Relaxed crystal structures

Ge4Se9 (Pca21), relaxed in HSE06+D3:
{"group": "Pca2_1", "cell": {"a": 17.618, "b": 6.943, "c": 11.653}, "sites": [["Ge", "4a", 0.0411, 0.1687, 0], ["Ge", "4a", 0.1453, 0.6751, 0.4962], ["Ge", "4a", 0.1666, 0.8006, 0.9189], ["Ge", "4a", 0.2263, 0.2993, 0.9347], ["Se", "4a", 0.0085, 0.3226, 0.8247], ["Se", "4a", 0.0405, 0.8296, 0.9801], ["Se", "4a", 0.0533, 0.7572, 0.6358], ["Se", "4a", 0.1106, 0.8334, 0.3244], ["Se", "4a", 0.1489, 0.2861, 0.0982], ["Se", "4a", 0.1441, 0.3348, 0.4747], ["Se", "4a", 0.1742, 0.523, 0.8037], ["Se", "4a", 0.2145, 0.0461, 0.8006], ["Se", "4a", 0.2406, 0.7713, 0.0836]]}

SrGeSe2 (Pmc21), relaxed in HSE06+D3:
{"group": "Pmc2_1", "cell": {"a": 4.138, "b": 4.201, "c": 11.281}, "sites": [["Sr", "2a", 0, 0.2211, 0], ["Ge", "2b", 0.5, 0.3622, 0.2271], ["Se", "2a", 0, 0.2584, 0.7178], ["Se", "2b", 0.5, 0.2799, 0.4374]]}

SrGeSe2 (P21/c), relaxed in HSE06+D3:
{"group": "P2_1/c", "cell": {"a": 5.946, "b": 11.582, "c": 6.047, "beta": 95.28}, "sites": [["Sr", "4e", 0.41, 0.1146, 0.734], ["Ge", "4e", -0.0571, 0.1314, 0.2063], ["Se", "4e", -0.0952, 0.1576, 0.6207], ["Se", "4e", 0.3627, 0.1238, 0.2273]]}

Cu2MgGeSe4 (I-42m), relaxed in HSE06+D3:
{"group": "I-42m", "cell": {"a": 5.657, "c": 10.915}, "sites": [["Cu", "4d", 0, 0.5, 0.25], ["Mg", "2a", 0, 0, 0], ["Ge", "2b", 0, 0, 0.5], ["Se", "8i", 0.2351, 0.2351, 0.3695]]}

Cu2BeGeSe4 (I-42m), relaxed in HSE06+D3:
{"group": "I-42m", "cell": {"a": 5.283, "c": 11.198}, "sites": [["Cu", "4d", 0, 0.5, 0.25], ["Be", "2a", 0, 0, 0], ["Ge", "2b", 0, 0, 0.5], ["Se", "8i", 0.238, 0.238, 0.1202]]}

Cu2BeGeSe4 (I-4), relaxed in HSE06+D3:
{"group": "I-4", "cell": {"a": 5.458, "c": 10.488}, "sites": [["Cu", "2a", 0, 0, 0], ["Cu", "2c", 0, 0.5, 0.25], ["Be", "2d", 0, 0.5, 0.75], ["Ge", "2b", 0, 0, 0.5], ["Se", "8g", 0.2664, 0.2381, 0.1318]]}

RbSmGeSe4 (P212121), relaxed in HSE06+D3:
{"group": "P2_12_12_1", "cell": {"a": 6.644, "b": 6.906, "c": 17.345}, "sites": [["Rb", "4a", 0.0099, 0.0078, 0.4694], ["Sm", "4a", 0.2072, 0.017, 0.7247], ["Ge", "4a", 0.2105, 0.5168, 0.3391], ["Se", "4a", 0.0527, 0.2374, 0.8613], ["Se", "4a", 0.063, 0.0174, 0.0788], ["Se", "4a", 0.0953, 0.7626, 0.8553], ["Se", "4a", 0.1046, 0.5773, 0.2128]]}

Na2CdGe2Se6 (Cc), relaxed in HSE06+D3:
{"group": "Cc", "cell": {"a": 7.422, "b": 13.053, "c": 11.911, "beta": 98.01}, "sites": [["Na", "4a", 0, 0.0032, 0], ["Na", "4a", 0.1079, 0.3013, 0.6313], ["Cd", "4a", 0.1685, 0.2529, 0.2923], ["Ge", "4a", 0.0505, 0.3598, 0.0095], ["Ge", "4a", 0.3565, 0.0228, 0.7623], ["Se", "4a", 0.084, 0.0593, 0.2732], ["Se", "4a", 0.1303, 0.4342, 0.8409], ["Se", "4a", 0.3195, 0.3462, 0.1326], ["Se", "4a", 0.3378, 0.1892, 0.8201], ["Se", "4a", 0.3783, 0.2885, 0.4845], ["Se", "4a", 0.3887, 0.004, 0.0677]]}
